Relaxed surfaces of GeCd14Te16 (P1)

Miller indices refer to the conventional cell with roughly a = 6.5 Å, b = 8.0 Å, c = 23.2 Å, alpha = 83.5°, beta = 90.0°, gamma = 65.9°. A slab's termination, or an adsorbate's site, needn't be the most stable one. Unless it was free, the lattice is the bulk crystal's, which may come from another functional.

A (01-1) slab (28 Cd, 2 Ge and 32 Te atoms), relaxed in r2SCAN+rVV10 with the first 22 atoms held:
62
Lattice="6.4485 0 0 3.1979 25.1201 0 0 0 27.5275" pbc="T T F"
Te 4.81 21.661 11.507
Te 4.65 17.781 11.584
Cd 3.251 23.975 11.847
Te 1.51 1.247 12.069
Cd 6.381 3.582 12.343
Te 1.558 5.848 12.584
Cd 6.416 8.17 12.865
Te 1.572 10.451 13.129
Cd 6.408 12.755 13.384
Te 8.026 15.031 13.617
Cd 6.299 17.255 13.755
Te 8.341 19.362 13.772
Cd 6.461 21.456 13.826
Te 7.957 23.847 14.072
Cd 3.181 1.056 14.33
Te 4.758 3.351 14.617
Cd 3.167 5.679 14.891
Te 4.773 7.961 15.134
Cd 3.204 10.306 15.427
Te 4.807 12.591 15.686
Cd 3.117 14.842 15.982
Ge 3.143 19.137 16.047
Te 1.604 1.686 7.306
Te 5.126 22.076 7.324
Te 1.661 6.338 7.785
Cd 3.737 24.337 8
Cd 6.832 3.949 8.334
Te 1.686 10.951 8.317
Te 8.215 15.542 8.841
Cd 6.851 8.571 8.854
Cd 6.896 13.199 9.404
Ge 6.45 21.904 9.485
Te 8.209 20.082 9.564
Cd 3.046 1.45 9.684
Te 7.89 24.215 9.658
Cd 6.822 17.681 9.92
Te 4.693 3.736 10.087
Cd 3.092 6.085 10.176
Te 4.721 8.366 10.621
Cd 3.107 10.715 10.71
Te 4.739 12.982 11.14
Cd 3.23 15.412 11.254
Te 4.665 21.359 16.075
Te 4.838 17.158 16.214
Cd 9.387 23.641 16.491
Te 1.487 0.771 16.581
Cd 6.291 3.047 16.992
Te 1.503 5.365 17.137
Cd 6.323 7.659 17.493
Te 1.552 9.98 17.701
Cd 6.849 21.208 17.816
Cd 6.466 12.383 17.97
Te 7.783 14.873 18.223
Te 8.295 18.919 18.215
Cd 3.574 0.649 18.377
Cd 3.634 5.144 18.875
Te 8.071 23.405 18.946
Cd 3.185 13.361 19.333
Te 4.943 2.79 19.444
Cd 3.73 9.61 19.373
Te 5.017 7.279 19.962
Te 5.049 11.841 20.429

A (01-1) slab (28 Cd, 2 Ge and 32 Te atoms), relaxed in r2SCAN+rVV10 with the first 24 atoms held:
62
Lattice="6.4485 0 0 3.1979 25.1201 0 0 0 27.6211" pbc="T T F"
Cd 3.153 20.738 11.666
Ge 9.628 25.033 11.73
Te 1.549 2.086 11.831
Te 4.866 23.074 11.914
Cd 6.371 4.441 12.064
Te 1.58 6.69 12.293
Cd 6.44 9.019 12.576
Te 1.575 11.318 12.843
Cd 6.427 13.644 13.11
Te 8.033 15.928 13.361
Cd 6.542 18.315 13.647
Te 7.892 20.729 13.849
Te 8.052 24.609 13.772
Cd 3.296 1.803 14.113
Te 4.752 4.195 14.335
Cd 3.175 6.53 14.608
Te 4.801 8.796 14.85
Cd 3.21 11.118 15.131
Te 4.814 13.399 15.394
Cd 3.202 15.703 15.65
Te 4.82 17.979 15.882
Cd 3.093 20.203 16.021
Te 5.135 22.31 16.037
Cd 3.255 24.403 16.091
Te 1.552 2.257 7.21
Te 1.7 7.168 7.514
Cd 0.618 4.653 8.023
Te 1.71 11.758 8.03
Te 8.198 16.336 8.543
Cd 6.871 9.363 8.579
Cd 6.888 13.965 9.096
Te 8.294 20.837 9.129
Cd 3.224 2.264 9.328
Te 5.219 0.152 9.456
Cd 6.902 18.509 9.635
Te 4.79 4.607 9.78
Cd 3.148 6.898 9.879
Cd 6.885 22.994 10.014
Te 4.738 9.215 10.346
Cd 3.115 11.539 10.438
Te 4.753 13.827 10.857
Cd 3.135 16.164 10.974
Te 4.794 18.433 11.41
Te 1.528 1.696 16.337
Cd 6.323 4.007 16.689
Te 1.525 6.297 16.89
Cd 6.311 8.591 17.25
Te 1.52 10.895 17.397
Cd 6.308 13.161 17.792
Te 7.831 15.531 17.838
Ge 6.848 21.974 17.925
Cd 3.665 1.563 18.058
Cd 6.381 17.968 18.249
Te 8.137 24.197 18.494
Cd 3.665 6.126 18.643
Te 8.546 19.84 18.769
Te 4.982 3.715 19.154
Cd 3.641 10.774 19.175
Cd 3.601 15.42 19.499
Te 4.931 8.36 19.689
Te 4.205 18.084 20.083
Te 4.862 13.057 20.2

A (010) slab (28 Cd, 2 Ge and 32 Te atoms), relaxed in r2SCAN+rVV10 with the first 31 atoms held:
62
Lattice="6.4485 0 0 -0.0446 23.1286 0 0 0 29.5955" pbc="T T F"
Cd 3.197 7.912 11.398
Cd 6.299 19.614 11.517
Te 4.786 5.6 11.789
Te 1.577 17.443 12.017
Cd 3.128 3.378 12.21
Cd 6.408 15.195 12.442
Te 4.755 1.054 12.657
Te 1.572 12.913 12.853
Cd 6.416 10.652 13.249
Ge 3.143 22.07 13.178
Te 1.558 8.346 13.641
Te 4.829 20.246 13.912
Cd 6.381 6.105 14.054
Cd 3.117 17.935 14.339
Te 1.51 3.789 14.457
Te 4.807 15.692 14.696
Cd 0.053 1.432 14.925
Cd 3.204 13.428 15.097
Te 1.567 22.246 15.257
Te 4.773 11.097 15.484
Cd 3.167 8.84 15.9
Te 4.758 6.531 16.3
Te 1.408 18.548 16.435
Cd 3.181 4.248 16.679
Cd 0.057 16.176 16.928
Te 4.759 1.942 17.094
Te 1.548 13.806 17.333
Cd 3.219 22.708 17.539
Cd 6.39 11.545 17.743
Te 1.538 9.24 18.149
Te 5.099 20.686 18.083
Te 1.91 16.343 7.283
Te 1.841 11.875 8.07
Cd 0.026 17.91 8.256
Cd 0.53 14.223 8.511
Te 1.854 7.449 8.931
Te 4.636 19.541 9.219
Cd 0.484 9.806 9.309
Te 1.802 2.951 9.728
Cd 3.218 17.112 9.747
Cd 0.5 5.371 10.09
Te 4.809 14.758 10.141
Cd 3.111 12.468 10.522
Te 1.871 21.632 10.926
Cd 0.519 0.902 10.966
Te 4.791 10.213 10.994
Cd 6.334 6.991 18.671
Cd 3.138 18.55 18.682
Te 1.475 4.65 18.878
Cd 3.747 14.127 19.032
Te 4.997 16.519 19.306
Cd 6.26 2.418 19.492
Te 1.46 0.108 19.673
Cd 3.702 9.584 19.858
Te 5.03 11.952 20.178
Ge 6.401 20.989 20.338
Cd 3.591 5.029 20.63
Te 1.566 19.162 20.926
Te 4.922 7.406 21.046
Cd 3.671 0.41 21.363
Te 4.838 2.894 21.834
Te 5.111 21.524 22.445
